Relaxed surfaces of In2Se5 (C2)

Miller indices refer to the conventional cell with roughly a = 12.7 Å, b = 4.0 Å, c = 9.2 Å, beta = 123.8°. A slab's termination, or an adsorbate's site, needn't be the most stable one. Unless it was free, the lattice is the bulk crystal's, which may come from another functional.

A (20-1) slab (6 In and 15 Se atoms), relaxed in r2SCAN+rVV10:
21
Lattice="4.0483 0 0 2.0241 7.73 0 0 0 30.6203" pbc="T T F"
Se 3.835 2.287 7.16
Se 2.047 6.283 7.406
In 4.087 4.684 7.956
Se 2.37 1.812 9.009
In 2.067 6.67 10.056
Se 4.069 5.059 10.611
Se 3.851 1.34 10.849
Se 1.83 3.183 13.467
Se 4.019 7.201 13.712
In 2.016 5.587 14.252
Se 4.394 2.713 15.31
In 4.04 7.568 16.369
Se 1.995 5.954 16.908
Se 1.83 2.242 17.153
Se 3.851 4.085 19.771
Se 4.069 0.366 20.009
In 4.092 6.485 20.564
Se 2.37 3.613 21.611
In 4.087 0.741 22.664
Se 4.071 6.873 23.215
Se 3.835 3.138 23.46

A (10-1) slab (12 In and 30 Se atoms), relaxed in r2SCAN+rVV10 with the first 16 atoms held:
42
Lattice="8.0966 0 0 0 10.6888 0 0 0 28.0101" pbc="T T F"
Se 0.349 4.445 11.727
Se 4.397 4.445 11.727
Se 2.018 0.88 12.347
Se 6.066 0.88 12.347
Se 1.84 5.151 13.488
Se 5.889 5.151 13.488
In 0.016 10.586 13.737
In 4.064 10.586 13.737
In 2.04 2.748 14.273
In 6.088 2.748 14.273
Se 3.865 8.182 14.522
Se 7.913 8.182 14.522
Se 4.042 1.765 15.663
Se 8.091 1.765 15.663
Se 2.373 8.889 16.283
Se 6.422 8.889 16.283
Se 1.876 0.293 7.688
Se 3.979 7.152 7.784
Se 8.019 7.157 7.794
Se 3.82 0.725 8.945
Se 8.092 0.732 9.043
In 1.966 6.182 9.167
In 6.009 6.166 9.165
In 3.967 9.006 9.723
In 7.989 8.993 9.746
Se 1.817 3.774 9.939
Se 5.859 3.756 9.939
Se 1.934 8.029 11.108
Se 5.965 8.002 11.128
Se 3.958 5.305 16.902
Se 7.986 5.332 16.882
Se 3.84 9.559 18.072
Se 7.883 9.578 18.071
In 1.916 4.342 18.262
In 5.99 4.326 18.289
In 3.989 7.151 18.844
In 8.031 7.168 18.846
Se 2.017 1.912 18.96
Se 5.842 1.919 19.072
Se 1.945 6.176 20.215
Se 6.001 6.182 20.227
Se 3.894 2.352 20.322

A (001) slab (8 In and 20 Se atoms), relaxed in r2SCAN+rVV10 with the first 10 atoms held:
28
Lattice="6.6795 0 0 2.4536 7.7159 0 0 0 29.6433" pbc="T T F"
In 5.634 2.44 11.829
In 6.861 6.298 11.829
Se 4.63 2.968 14.098
Se 5.857 6.826 14.098
Se 5.527 0 14.822
Se 6.754 3.858 14.822
Se 1.294 1.905 15.546
Se 2.521 5.763 15.546
In 6.849 2.053 17.814
In 8.076 5.911 17.814
Se 2.29 5.639 7.349
Se 2.95 3.455 7.928
Se 4.067 7.091 7.882
Se 4.723 0.624 10.149
In 1.852 3.666 10.198
Se 5.98 4.47 10.162
In 3.068 7.545 10.159
Se 2.754 5.539 11.839
Se 1.52 1.644 11.86
Se 4.306 2.919 17.784
Se 5.527 6.744 17.806
In 3.974 0.886 19.448
Se 6.516 0.054 19.481
Se 7.769 3.902 19.495
In 5.206 4.724 19.483
Se 2.887 1.116 21.721
Se 4.209 5.2 21.757
Se 5.992 6.643 22.295
